Relaxed structures from a DFT study of the reaction N-H* + GaMe3 → N-GaMe2* + CH4 (first ligand exchange) on GaN(10-10), with one NH2 on each top Ga and one H on each top N

They can include metastable forms and reference structures, such as a clean host or a free molecule. Learned potentials proposed many of the starting structures, and made any amorphous part.

A slab (Ga48H36N60), relaxed in r2SCAN+rVV10 with the first 72 atoms held:
144
Lattice="10.8451 0 0 -4.9375 9.0948 0 0 0 30" pbc="T T F"
H 2.153 0.94 6
H 4.947 2.454 6.001
H 7.739 3.969 6
H -0.313 5.485 6.001
H 2.476 7.003 6
H 5.271 8.517 6.001
H 4.32 0.944 6.148
H 7.113 2.458 6.148
H -0.94 3.975 6.149
H 1.854 5.49 6.149
H 4.644 7.007 6.148
H -3.407 8.523 6.148
N 1.445 0.383 6.471
N 4.237 1.899 6.471
N 7.03 3.414 6.471
N -1.023 4.93 6.472
N 1.769 6.446 6.472
N 4.561 7.962 6.471
H 8.385 1.216 7.479
H 0.332 2.733 7.479
H 3.125 4.248 7.479
H 5.918 5.764 7.479
H -2.135 7.279 7.479
H 0.656 8.796 7.479
Ga 1.394 0.711 8.309
Ga 4.186 2.227 8.309
Ga 6.979 3.743 8.309
Ga -1.074 5.258 8.309
Ga 1.718 6.775 8.31
Ga 4.51 8.29 8.309
N 8.537 0.934 8.448
N 0.484 2.45 8.448
N 3.276 3.966 8.448
N 6.068 5.481 8.448
N -1.985 6.997 8.448
N 0.807 8.513 8.448
Ga 6.809 0.778 9.312
N 3.084 0.95 9.274
Ga -1.244 2.294 9.312
N 5.876 2.466 9.274
Ga 1.548 3.81 9.312
N 8.668 3.982 9.274
Ga 4.341 5.326 9.312
N 0.615 5.498 9.275
Ga -3.712 6.841 9.312
N 3.407 7.013 9.274
Ga -0.92 8.357 9.312
N 6.199 8.529 9.274
N 7.122 0.198 11.127
Ga 2.79 1.514 11.105
N -0.93 1.714 11.127
Ga 5.582 3.03 11.106
N 1.862 3.23 11.127
Ga 8.374 4.546 11.106
N 4.654 4.745 11.127
Ga 0.321 6.062 11.106
N -3.399 6.261 11.127
Ga 3.113 7.577 11.106
N -0.607 7.777 11.128
Ga 5.905 9.093 11.105
Ga 5.421 0.001 12.048
N 1.697 0.198 12.031
Ga 8.213 1.517 12.047
N 4.489 1.714 12.031
Ga 0.16 3.033 12.048
N 7.282 3.229 12.032
Ga 2.952 4.549 12.048
N -0.771 4.745 12.031
Ga 5.745 6.064 12.048
N 2.021 6.261 12.031
Ga -2.309 7.58 12.048
N 4.813 7.777 12.031
Ga 1.395 0.759 13.863
N 8.516 0.955 13.876
Ga 4.187 2.275 13.863
N 0.464 2.471 13.876
Ga 6.978 3.791 13.863
N 3.256 3.986 13.876
Ga -1.074 5.307 13.863
N 6.048 5.502 13.876
Ga 1.718 6.823 13.863
N -2.006 7.018 13.876
Ga 4.511 8.339 13.863
N 0.787 8.534 13.876
Ga 6.816 0.756 14.799
N 3.096 0.956 14.785
Ga 9.608 2.272 14.798
N 5.888 2.471 14.785
Ga 1.555 3.788 14.798
N -2.165 3.987 14.784
Ga 4.347 5.304 14.799
N 0.628 5.503 14.784
Ga 7.139 6.82 14.799
N 3.42 7.019 14.785
Ga -0.913 8.335 14.799
N -4.633 8.535 14.785
Ga -0.007 0.018 16.604
N 7.112 0.195 16.627
Ga 2.784 1.533 16.604
N 9.905 1.71 16.626
Ga 5.574 3.048 16.603
N 1.853 3.225 16.626
Ga -2.479 4.565 16.602
N 4.644 4.741 16.626
Ga 0.314 6.083 16.602
N 7.435 6.258 16.626
Ga 3.108 7.598 16.604
N -0.618 7.774 16.627
N 1.718 0.174 17.485
N 4.51 1.689 17.484
N 7.301 3.206 17.482
N -0.752 4.722 17.479
N 2.041 6.237 17.481
N 4.834 7.754 17.483
Ga 8.219 1.479 17.588
Ga 0.165 2.995 17.585
Ga 2.957 4.51 17.588
Ga 5.749 6.026 17.588
Ga -2.303 7.541 17.59
Ga 0.489 9.057 17.59
H 1.538 0.546 18.424
H 4.329 2.061 18.422
H 7.123 3.576 18.421
H -0.93 5.09 18.42
H 1.862 6.608 18.42
H 4.656 8.124 18.423
N 8.528 0.827 19.331
N 0.468 2.346 19.33
N 3.265 3.851 19.329
N 6.058 5.368 19.33
N -1.99 6.875 19.328
N 0.802 8.401 19.332
H 7.816 0.142 19.58
H -0.244 1.663 19.581
H 2.549 3.171 19.579
H 5.345 4.685 19.581
H -2.704 6.193 19.578
H 0.086 7.72 19.581
H 5.718 0.018 20.054
H 8.504 1.538 20.054
H 0.453 3.056 20.054
H 3.247 4.562 20.053
H 6.038 6.078 20.055
H -2.004 7.58 20.058

A slab (C3Ga49H45N60), relaxed in r2SCAN+rVV10 with the first 72 atoms held:
157
Lattice="10.8451 0 0 -4.9375 9.0948 0 0 0 30" pbc="T T F"
H 2.153 0.94 6
H 4.947 2.454 6.001
H 7.739 3.969 6
H -0.313 5.485 6.001
H 2.476 7.003 6
H 5.271 8.517 6.001
H 4.32 0.944 6.148
H 7.113 2.458 6.148
H -0.94 3.975 6.149
H 1.854 5.49 6.149
H 4.644 7.007 6.148
H -3.407 8.523 6.148
N 1.445 0.383 6.471
N 4.237 1.899 6.471
N 7.03 3.414 6.471
N -1.023 4.93 6.472
N 1.769 6.446 6.472
N 4.561 7.962 6.471
H 8.385 1.216 7.479
H 0.332 2.733 7.479
H 3.125 4.248 7.479
H 5.918 5.764 7.479
H -2.135 7.279 7.479
H 0.656 8.796 7.479
Ga 1.394 0.711 8.309
Ga 4.186 2.227 8.309
Ga 6.979 3.743 8.309
Ga -1.074 5.258 8.309
Ga 1.718 6.775 8.31
Ga 4.51 8.29 8.309
N 8.537 0.934 8.448
N 0.484 2.45 8.448
N 3.276 3.966 8.448
N 6.068 5.481 8.448
N -1.985 6.997 8.448
N 0.807 8.513 8.448
Ga 6.809 0.778 9.312
N 3.084 0.95 9.274
Ga -1.244 2.294 9.312
N 5.876 2.466 9.274
Ga 1.548 3.81 9.312
N 8.668 3.982 9.274
Ga 4.341 5.326 9.312
N 0.615 5.498 9.275
Ga -3.712 6.841 9.312
N 3.407 7.013 9.274
Ga -0.92 8.357 9.312
N 6.199 8.529 9.274
N 7.122 0.198 11.127
Ga 2.79 1.514 11.105
N -0.93 1.714 11.127
Ga 5.582 3.03 11.106
N 1.862 3.23 11.127
Ga 8.374 4.546 11.106
N 4.654 4.745 11.127
Ga 0.321 6.062 11.106
N -3.399 6.261 11.127
Ga 3.113 7.577 11.106
N -0.607 7.777 11.128
Ga 5.905 9.093 11.105
Ga 5.421 0.001 12.048
N 1.697 0.198 12.031
Ga 8.213 1.517 12.047
N 4.489 1.714 12.031
Ga 0.16 3.033 12.048
N 7.282 3.229 12.032
Ga 2.952 4.549 12.048
N -0.771 4.745 12.031
Ga 5.745 6.064 12.048
N 2.021 6.261 12.031
Ga -2.309 7.58 12.048
N 4.813 7.777 12.031
Ga 1.393 0.76 13.865
N 8.518 0.956 13.879
Ga 4.185 2.276 13.862
N 0.463 2.471 13.879
Ga 6.978 3.789 13.863
N 3.257 3.988 13.875
Ga -1.075 5.306 13.861
N 6.051 5.503 13.876
Ga 1.718 6.822 13.862
N -2.005 7.019 13.875
Ga 4.509 8.339 13.864
N 0.787 8.533 13.875
Ga 6.815 0.757 14.799
N 3.094 0.956 14.788
Ga 9.61 2.27 14.805
N 5.886 2.47 14.781
Ga 1.558 3.789 14.8
N -2.163 3.986 14.784
Ga 4.35 5.306 14.798
N 0.625 5.502 14.782
Ga 7.14 6.823 14.794
N 3.419 7.019 14.782
Ga -0.914 8.339 14.793
N -4.635 8.536 14.794
Ga 10.83 0.006 16.616
N 7.119 0.195 16.624
Ga 2.791 1.54 16.608
N 9.912 1.703 16.642
Ga 5.568 3.047 16.601
N 1.859 3.228 16.625
Ga 8.36 4.568 16.597
N 4.652 4.746 16.62
Ga 0.318 6.086 16.596
N -3.402 6.271 16.625
Ga 3.107 7.595 16.602
N -0.614 7.779 16.621
N 1.716 0.178 17.488
N 4.512 1.68 17.489
N 7.294 3.21 17.46
N -0.75 4.715 17.472
N 2.038 6.233 17.468
N 4.827 7.741 17.493
Ga 8.217 1.49 17.588
Ga 0.177 2.99 17.59
Ga 2.97 4.514 17.593
Ga 5.758 6.017 17.598
Ga -2.296 7.559 17.557
Ga 0.508 9.057 17.597
H 4.336 2.073 18.423
H 7.134 3.577 18.405
H -0.921 5.019 18.43
H 1.809 6.568 18.41
H 4.599 8.086 18.431
H 1.593 0.486 18.455
N 3.352 3.898 19.32
N 6.199 5.366 19.309
N 0.797 8.311 19.304
N 8.424 0.878 19.351
N 0.552 2.557 19.376
N -2.03 7.06 19.399
H 5.528 4.663 19.61
H -2.476 6.155 19.557
H -1.026 6.959 19.561
H 1.757 8.45 19.607
H 0.309 1.641 19.732
H 2.579 3.322 19.654
H 9.212 1.309 19.821
H 7.617 1.104 19.926
H 5.945 8.565 19.898
H 3.485 4.63 20.009
H 6.206 6.077 20.033
H 0.214 8.717 20.03
H 3.465 1.154 20.146
H 0.256 3.229 20.074
C 6.26 8.409 20.934
C 3.327 0.717 21.139
Ga -2.623 8.098 21.151
H 5.629 7.611 21.336
H 0.08 0.219 21.488
H 4.31 0.647 21.615
H 2.757 1.457 21.71
H -2.606 5.767 22.278
H -1.009 6.515 22.41
C -2.084 6.712 22.457
H -2.311 7.016 23.482

A slab (C3Ga49H45N60), relaxed in r2SCAN+rVV10 with the first 72 atoms held:
157
Lattice="10.8451 0 0 -4.9375 9.0948 0 0 0 30" pbc="T T F"
H 2.153 0.94 6
H 4.947 2.454 6.001
H 7.739 3.969 6
H -0.313 5.485 6.001
H 2.476 7.003 6
H 5.271 8.517 6.001
H 4.32 0.944 6.148
H 7.113 2.458 6.148
H -0.94 3.975 6.149
H 1.854 5.49 6.149
H 4.644 7.007 6.148
H -3.407 8.523 6.148
N 1.445 0.383 6.471
N 4.237 1.899 6.471
N 7.03 3.414 6.471
N -1.023 4.93 6.472
N 1.769 6.446 6.472
N 4.561 7.962 6.471
H 8.385 1.216 7.479
H 0.332 2.733 7.479
H 3.125 4.248 7.479
H 5.918 5.764 7.479
H -2.135 7.279 7.479
H 0.656 8.796 7.479
Ga 1.394 0.711 8.309
Ga 4.186 2.227 8.309
Ga 6.979 3.743 8.309
Ga -1.074 5.258 8.309
Ga 1.718 6.775 8.31
Ga 4.51 8.29 8.309
N 8.537 0.934 8.448
N 0.484 2.45 8.448
N 3.276 3.966 8.448
N 6.068 5.481 8.448
N -1.985 6.997 8.448
N 0.807 8.513 8.448
Ga 6.809 0.778 9.312
N 3.084 0.95 9.274
Ga -1.244 2.294 9.312
N 5.876 2.466 9.274
Ga 1.548 3.81 9.312
N 8.668 3.982 9.274
Ga 4.341 5.326 9.312
N 0.615 5.498 9.275
Ga -3.712 6.841 9.312
N 3.407 7.013 9.274
Ga -0.92 8.357 9.312
N 6.199 8.529 9.274
N 7.122 0.198 11.127
Ga 2.79 1.514 11.105
N -0.93 1.714 11.127
Ga 5.582 3.03 11.106
N 1.862 3.23 11.127
Ga 8.374 4.546 11.106
N 4.654 4.745 11.127
Ga 0.321 6.062 11.106
N -3.399 6.261 11.127
Ga 3.113 7.577 11.106
N -0.607 7.777 11.128
Ga 5.905 9.093 11.105
Ga 5.421 0.001 12.048
N 1.697 0.198 12.031
Ga 8.213 1.517 12.047
N 4.489 1.714 12.031
Ga 0.16 3.033 12.048
N 7.282 3.229 12.032
Ga 2.952 4.549 12.048
N -0.771 4.745 12.031
Ga 5.745 6.064 12.048
N 2.021 6.261 12.031
Ga -2.309 7.58 12.048
N 4.813 7.777 12.031
Ga 1.394 0.758 13.863
N 8.519 0.956 13.875
Ga 4.184 2.276 13.863
N 0.467 2.472 13.879
Ga 6.977 3.793 13.864
N 3.256 3.988 13.878
Ga -1.076 5.307 13.861
N 6.048 5.503 13.88
Ga 1.717 6.82 13.862
N -2.005 7.019 13.876
Ga 4.511 8.337 13.86
N 0.788 8.534 13.876
Ga 6.816 0.76 14.789
N 3.096 0.957 14.786
Ga -1.235 2.275 14.796
N 5.885 2.472 14.788
Ga 1.559 3.789 14.806
N 8.679 3.987 14.785
Ga 4.349 5.303 14.807
N 0.625 5.499 14.78
Ga -3.703 6.821 14.804
N 3.421 7.017 14.778
Ga -0.913 8.338 14.797
N 6.21 8.534 14.783
Ga -0.011 0.019 16.6
N 7.122 0.206 16.616
Ga 2.778 1.532 16.604
N -0.934 1.72 16.628
Ga 5.57 3.046 16.606
N 1.868 3.233 16.64
Ga -2.466 4.569 16.603
N 4.652 4.737 16.639
Ga 0.305 6.077 16.597
N -3.39 6.258 16.632
Ga 3.103 7.598 16.592
N -0.612 7.776 16.621
N 2.026 6.246 17.448
N 1.707 0.176 17.468
N 4.509 1.671 17.485
N 7.302 3.203 17.473
N -0.752 4.717 17.489
N 4.827 7.742 17.456
Ga 8.227 1.49 17.554
Ga 0.186 3.001 17.602
Ga 2.969 4.545 17.602
Ga 5.782 6.025 17.601
Ga -2.294 7.555 17.595
Ga 0.506 9.038 17.581
H 1.48 0.505 18.413
H 4.341 1.962 18.449
H 7.136 3.5 18.435
H -0.941 5.107 18.421
H 1.889 6.61 18.396
H 4.693 8.008 18.432
N 0.476 2.29 19.323
N -1.946 6.982 19.345
N 0.954 8.401 19.297
N 8.45 0.997 19.406
N 3.19 4.375 19.447
N 6.039 5.767 19.428
H 8.014 0.083 19.544
H 9.446 0.896 19.607
H 0.341 7.654 19.61
H 1.392 2.57 19.665
H 5.62 2.801 19.722
H 6.757 5.121 19.736
H -2.823 6.717 19.791
H 3.73 3.633 19.875
H 5.169 5.463 19.861
H -1.573 7.729 19.923
H 5.888 0.004 20.032
H -0.181 2.644 20.013
H 2.36 4.528 20.006
H -1.925 4.227 20.116
C 5.793 2.439 20.739
H 5.105 1.611 20.936
Ga 7.735 2.062 21.085
C 8.759 3.77 21.098
H 5.507 3.255 21.41
H -1.106 3.68 21.576
H 8.201 4.506 21.685
H 2.648 8.88 22.31
H 9.187 0.49 22.537
C 8.12 0.723 22.486
H 7.82 1.087 23.471

A slab (C3Ga49H45N60), relaxed in r2SCAN+rVV10 with the first 72 atoms held:
157
Lattice="10.8451 0 0 -4.9375 9.0948 0 0 0 30" pbc="T T F"
H 2.153 0.94 6
H 4.947 2.454 6.001
H 7.739 3.969 6
H -0.313 5.485 6.001
H 2.476 7.003 6
H 5.271 8.517 6.001
H 4.32 0.944 6.148
H 7.113 2.458 6.148
H -0.94 3.975 6.149
H 1.854 5.49 6.149
H 4.644 7.007 6.148
H -3.407 8.523 6.148
N 1.445 0.383 6.471
N 4.237 1.899 6.471
N 7.03 3.414 6.471
N -1.023 4.93 6.472
N 1.769 6.446 6.472
N 4.561 7.962 6.471
H 8.385 1.216 7.479
H 0.332 2.733 7.479
H 3.125 4.248 7.479
H 5.918 5.764 7.479
H -2.135 7.279 7.479
H 0.656 8.796 7.479
Ga 1.394 0.711 8.309
Ga 4.186 2.227 8.309
Ga 6.979 3.743 8.309
Ga -1.074 5.258 8.309
Ga 1.718 6.775 8.31
Ga 4.51 8.29 8.309
N 8.537 0.934 8.448
N 0.484 2.45 8.448
N 3.276 3.966 8.448
N 6.068 5.481 8.448
N -1.985 6.997 8.448
N 0.807 8.513 8.448
Ga 6.809 0.778 9.312
N 3.084 0.95 9.274
Ga -1.244 2.294 9.312
N 5.876 2.466 9.274
Ga 1.548 3.81 9.312
N 8.668 3.982 9.274
Ga 4.341 5.326 9.312
N 0.615 5.498 9.275
Ga -3.712 6.841 9.312
N 3.407 7.013 9.274
Ga -0.92 8.357 9.312
N 6.199 8.529 9.274
N 7.122 0.198 11.127
Ga 2.79 1.514 11.105
N -0.93 1.714 11.127
Ga 5.582 3.03 11.106
N 1.862 3.23 11.127
Ga 8.374 4.546 11.106
N 4.654 4.745 11.127
Ga 0.321 6.062 11.106
N -3.399 6.261 11.127
Ga 3.113 7.577 11.106
N -0.607 7.777 11.128
Ga 5.905 9.093 11.105
Ga 5.421 0.001 12.048
N 1.697 0.198 12.031
Ga 8.213 1.517 12.047
N 4.489 1.714 12.031
Ga 0.16 3.033 12.048
N 7.282 3.229 12.032
Ga 2.952 4.549 12.048
N -0.771 4.745 12.031
Ga 5.745 6.064 12.048
N 2.021 6.261 12.031
Ga -2.309 7.58 12.048
N 4.813 7.777 12.031
Ga 1.393 0.76 13.866
N 8.518 0.955 13.874
Ga 4.185 2.275 13.864
N 0.465 2.473 13.88
Ga 6.977 3.79 13.862
N 3.257 3.987 13.877
Ga -1.075 5.306 13.862
N 6.05 5.503 13.877
Ga 1.719 6.822 13.862
N -2.004 7.019 13.875
Ga 4.509 8.338 13.863
N 0.787 8.534 13.876
Ga 6.818 0.757 14.797
N 3.095 0.957 14.79
Ga 9.607 2.271 14.8
N 5.886 2.47 14.783
Ga 1.561 3.789 14.803
N 8.679 3.986 14.783
Ga 4.35 5.304 14.802
N 0.626 5.501 14.782
Ga -3.705 6.823 14.796
N 3.42 7.017 14.781
Ga -0.913 8.339 14.794
N 6.209 8.535 14.788
Ga 10.833 0.011 16.61
N 7.127 0.2 16.62
Ga 2.785 1.528 16.613
N 9.911 1.707 16.628
Ga 5.577 3.05 16.602
N 1.871 3.226 16.636
Ga 8.355 4.565 16.598
N 4.65 4.742 16.628
Ga 0.316 6.088 16.595
N -3.399 6.271 16.626
Ga 3.107 7.596 16.6
N -0.615 7.782 16.624
N 1.709 0.174 17.491
N 4.516 1.681 17.483
N 7.297 3.202 17.479
N -0.757 4.719 17.454
N 2.036 6.237 17.472
N 4.828 7.741 17.483
Ga 8.232 1.491 17.595
Ga 0.18 2.994 17.573
Ga 2.964 4.525 17.602
Ga 5.765 6.016 17.601
Ga -2.299 7.564 17.568
Ga 0.519 9.049 17.588
H 1.498 0.536 18.43
H 4.382 1.993 18.446
H 7.117 3.599 18.41
H -0.906 4.999 18.423
H 1.802 6.602 18.404
H 4.609 8.051 18.433
N 0.484 2.413 19.325
N 6.202 5.362 19.308
N 0.852 8.334 19.296
N 8.451 0.862 19.352
N 3.345 4.149 19.398
N -1.995 7.063 19.409
H -0.991 6.938 19.548
H 5.395 4.823 19.633
H -2.443 6.162 19.583
H 1.784 8.624 19.596
H 9.404 0.795 19.692
H 3.151 1.175 19.817
H 1.184 2.972 19.799
H 3.193 3.224 19.783
H -0.343 2.426 19.911
H 6.323 6.1 19.995
H 5.992 8.416 19.986
H 0.212 8.659 20.014
H 7.929 1.37 20.057
H 2.976 4.816 20.066
C 3.231 0.882 20.867
C 6.324 8.319 21.024
Ga -2.536 8.175 21.131
H 4.272 0.986 21.183
H 2.642 1.6 21.444
H 0.111 0.14 21.537
H 5.774 7.492 21.48
H -0.657 6.882 22.355
H -2.179 5.989 22.468
C -1.737 6.989 22.497
H -1.892 7.382 23.505

A slab (C3Ga49H45N60), relaxed in r2SCAN+rVV10 with the first 72 atoms held:
157
Lattice="10.8451 0 0 -4.9375 9.0948 0 0 0 30" pbc="T T F"
H 2.153 0.94 6
H 4.947 2.454 6.001
H 7.739 3.969 6
H -0.313 5.485 6.001
H 2.476 7.002 6
H 5.27 8.517 6.001
H 4.32 0.944 6.148
H 7.113 2.458 6.148
H -0.94 3.975 6.149
H 1.854 5.49 6.149
H 4.644 7.007 6.148
H -3.407 8.523 6.148
N 1.445 0.383 6.471
N 4.237 1.899 6.471
N 7.03 3.414 6.471
N -1.023 4.93 6.472
N 1.769 6.446 6.472
N 4.561 7.962 6.471
H 8.385 1.216 7.479
H 0.332 2.733 7.479
H 3.125 4.248 7.479
H 5.918 5.764 7.479
H -2.136 7.279 7.479
H 0.656 8.796 7.479
Ga 1.394 0.711 8.309
Ga 4.186 2.227 8.309
Ga 6.978 3.742 8.309
Ga -1.074 5.258 8.31
Ga 1.718 6.775 8.31
Ga 4.51 8.29 8.309
N 8.537 0.934 8.448
N 0.484 2.45 8.448
N 3.276 3.966 8.448
N 6.068 5.481 8.448
N -1.985 6.997 8.448
N 0.807 8.513 8.448
Ga 6.809 0.778 9.312
N 3.084 0.95 9.274
Ga -1.244 2.294 9.312
N 5.876 2.466 9.274
Ga 1.548 3.81 9.312
N 8.668 3.982 9.274
Ga 4.341 5.326 9.312
N 0.615 5.498 9.275
Ga -3.712 6.842 9.312
N 3.407 7.013 9.274
Ga -0.92 8.357 9.312
N 6.199 8.529 9.274
N 7.122 0.198 11.128
Ga 2.79 1.514 11.105
N -0.93 1.714 11.127
Ga 5.582 3.03 11.106
N 1.862 3.23 11.127
Ga 8.374 4.546 11.106
N 4.654 4.746 11.127
Ga 0.321 6.062 11.106
N -3.399 6.261 11.127
Ga 3.113 7.577 11.106
N -0.607 7.777 11.128
Ga 5.905 9.093 11.105
Ga 5.421 0.001 12.048
N 1.697 0.198 12.031
Ga 8.213 1.517 12.047
N 4.49 1.714 12.031
Ga 0.16 3.033 12.048
N 7.282 3.229 12.032
Ga 2.952 4.549 12.048
N -0.771 4.745 12.031
Ga 5.744 6.064 12.048
N 2.021 6.261 12.031
Ga -2.309 7.58 12.048
N 4.813 7.777 12.031
Ga 1.394 0.759 13.863
N 8.517 0.956 13.879
Ga 4.186 2.273 13.862
N 0.465 2.471 13.874
Ga 6.979 3.79 13.862
N 3.258 3.987 13.876
Ga -1.074 5.306 13.862
N 6.049 5.503 13.875
Ga 1.717 6.822 13.864
N -2.005 7.018 13.878
Ga 4.509 8.339 13.865
N 0.788 8.534 13.877
Ga 6.816 0.753 14.803
N 3.095 0.953 14.781
Ga -1.232 2.274 14.799
N 5.888 2.469 14.782
Ga 1.557 3.789 14.797
N 8.679 3.987 14.782
Ga 4.348 5.307 14.794
N 0.627 5.502 14.783
Ga 7.139 6.823 14.796
N 3.417 7.019 14.791
Ga -0.912 8.334 14.803
N -4.635 8.535 14.788
Ga -0.004 0.016 16.61
N 7.119 0.187 16.637
Ga 2.78 1.529 16.6
N -0.925 1.712 16.626
Ga 5.566 3.049 16.595
N 1.856 3.225 16.619
Ga -2.474 4.574 16.598
N 4.652 4.753 16.624
Ga 0.31 6.077 16.602
N 7.436 6.265 16.627
Ga 3.107 7.591 16.613
N -0.604 7.776 16.629
N 1.721 0.165 17.484
N 4.504 1.689 17.471
N 7.298 3.204 17.455
N -0.754 4.718 17.479
N 2.036 6.221 17.483
N 4.83 7.755 17.492
Ga 8.235 1.479 17.574
Ga 0.171 3.001 17.595
Ga 2.971 4.491 17.587
Ga 5.752 6.046 17.568
Ga -2.282 7.536 17.603
Ga 0.495 9.073 17.602
H 1.576 0.523 18.432
H 4.325 2.081 18.404
H 7.144 3.482 18.423
H -0.99 5.087 18.41
H 1.851 6.5 18.447
H 4.648 8.129 18.432
N 8.562 0.912 19.327
N 0.575 2.45 19.345
N 3.386 3.822 19.296
N -1.969 6.809 19.309
N 5.998 5.514 19.408
N 0.59 8.566 19.404
H 5.555 4.604 19.542
H 2.646 3.184 19.592
H 6.997 5.399 19.589
H -1.088 7.212 19.639
H 0.059 1.641 19.674
H 7.72 0.565 19.774
H 3.204 7.113 19.79
H 1.422 8.14 19.792
H 8.932 1.634 19.934
H 3.453 4.531 20.018
H -2.664 7.099 19.991
H -4.388 8.645 20.038
H 5.211 0.17 20.066
H 0.471 3.166 20.055
C 3.39 6.876 20.842
H 2.721 6.066 21.143
Ga 5.346 6.563 21.132
C 6.336 8.289 21.066
H 3.112 7.761 21.422
H -3.522 8.268 21.534
H 5.746 9.047 21.589
H 5.348 4.265 22.321
H 6.932 5.031 22.484
C 5.855 5.219 22.49
H 5.591 5.551 23.497

A slab (C2Ga49H41N60), relaxed in r2SCAN+rVV10 with the first 72 atoms held:
152
Lattice="10.8451 0 0 -4.9375 9.0948 0 0 0 30" pbc="T T F"
H 2.153 0.94 6
H 4.947 2.454 6.001
H 7.739 3.969 6
H -0.313 5.485 6.001
H 2.476 7.003 6
H 5.271 8.517 6.001
H 4.32 0.944 6.148
H 7.113 2.458 6.148
H -0.94 3.975 6.149
H 1.854 5.49 6.149
H 4.644 7.007 6.148
H -3.407 8.523 6.148
N 1.445 0.383 6.471
N 4.237 1.899 6.471
N 7.03 3.414 6.471
N -1.023 4.93 6.472
N 1.769 6.446 6.472
N 4.561 7.962 6.471
H 8.385 1.216 7.479
H 0.332 2.733 7.479
H 3.125 4.248 7.479
H 5.918 5.764 7.479
H -2.135 7.279 7.479
H 0.656 8.796 7.479
Ga 1.394 0.711 8.309
Ga 4.186 2.227 8.309
Ga 6.979 3.743 8.309
Ga -1.074 5.258 8.309
Ga 1.718 6.775 8.31
Ga 4.51 8.29 8.309
N 8.537 0.934 8.448
N 0.484 2.45 8.448
N 3.276 3.966 8.448
N 6.068 5.481 8.448
N -1.985 6.997 8.448
N 0.807 8.513 8.448
Ga 6.809 0.778 9.312
N 3.084 0.95 9.274
Ga -1.244 2.294 9.312
N 5.876 2.466 9.274
Ga 1.548 3.81 9.312
N 8.668 3.982 9.274
Ga 4.341 5.326 9.312
N 0.615 5.498 9.275
Ga -3.712 6.841 9.312
N 3.407 7.013 9.274
Ga -0.92 8.357 9.312
N 6.199 8.529 9.274
N 7.122 0.198 11.127
Ga 2.79 1.514 11.105
N -0.93 1.714 11.127
Ga 5.582 3.03 11.106
N 1.862 3.23 11.127
Ga 8.374 4.546 11.106
N 4.654 4.745 11.127
Ga 0.321 6.062 11.106
N -3.399 6.261 11.127
Ga 3.113 7.577 11.106
N -0.607 7.777 11.128
Ga 5.905 9.093 11.105
Ga 5.421 0.001 12.048
N 1.697 0.198 12.031
Ga 8.213 1.517 12.047
N 4.489 1.714 12.031
Ga 0.16 3.033 12.048
N 7.282 3.229 12.032
Ga 2.952 4.549 12.048
N -0.771 4.745 12.031
Ga 5.745 6.064 12.048
N 2.021 6.261 12.031
Ga -2.309 7.58 12.048
N 4.813 7.777 12.031
Ga 1.402 0.762 13.868
N 8.516 0.956 13.876
Ga 4.185 2.271 13.87
N 0.468 2.471 13.875
Ga 6.971 3.786 13.866
N 3.259 3.986 13.879
Ga -1.075 5.307 13.861
N 6.05 5.502 13.874
Ga 1.716 6.82 13.86
N -2.002 7.021 13.878
Ga 4.508 8.338 13.86
N 0.787 8.534 13.876
Ga 6.812 0.763 14.796
N 3.097 0.96 14.809
Ga -1.235 2.277 14.791
N 5.88 2.473 14.8
Ga 1.56 3.782 14.799
N 8.675 3.986 14.775
Ga 4.356 5.301 14.797
N 0.628 5.497 14.781
Ga -3.705 6.823 14.792
N 3.418 7.012 14.775
Ga -0.913 8.342 14.802
N -4.632 8.535 14.773
Ga -0.008 0.028 16.583
N 7.118 0.208 16.619
N -0.917 1.728 16.615
Ga 5.551 3.008 16.643
N 1.876 3.217 16.636
Ga 8.361 4.565 16.589
N 4.668 4.743 16.633
Ga 0.306 6.089 16.594
N 7.435 6.26 16.622
Ga 3.092 7.605 16.584
N -0.61 7.787 16.628
Ga 2.832 1.522 16.658
N 4.812 7.775 17.443
N 1.706 0.156 17.483
N 7.304 3.2 17.468
Ga 2.968 4.534 17.529
N -0.762 4.723 17.457
N 2.035 6.232 17.466
Ga 8.25 1.474 17.577
N 4.5 1.707 17.623
Ga 0.18 3.026 17.575
Ga 5.749 6.075 17.571
Ga -2.284 7.529 17.587
Ga 0.5 9.086 17.595
H 1.499 0.463 18.434
H 7.144 3.49 18.431
H -0.992 5.101 18.386
H 1.807 6.594 18.401
H 4.588 8.144 18.377
N 8.666 0.825 19.296
N 3.398 4.024 19.342
N -1.898 6.8 19.281
N 0.947 8.343 19.283
N 0.395 2.513 19.372
N 5.78 5.748 19.435
Ga 4.289 2.212 19.543
H 1.906 8.585 19.527
H 9.579 1.199 19.565
H 4.13 4.694 19.643
H 1.338 2.34 19.696
H -1.024 7.159 19.654
H 6.594 5.273 19.806
H 8.018 1.118 20.018
H -0.044 3.13 20.046
H 2.601 4.118 19.964
H 5.699 6.617 19.954
H -2.611 6.95 19.985
H 0.376 8.67 20.054
H 2.368 0.415 20.19
H 6.806 2.986 20.188
C 5.905 2.579 20.647
C 3.105 1.061 20.667
H 6.194 1.661 21.165
H 3.746 0.409 21.267
H 2.572 1.694 21.384
H 5.594 3.294 21.415
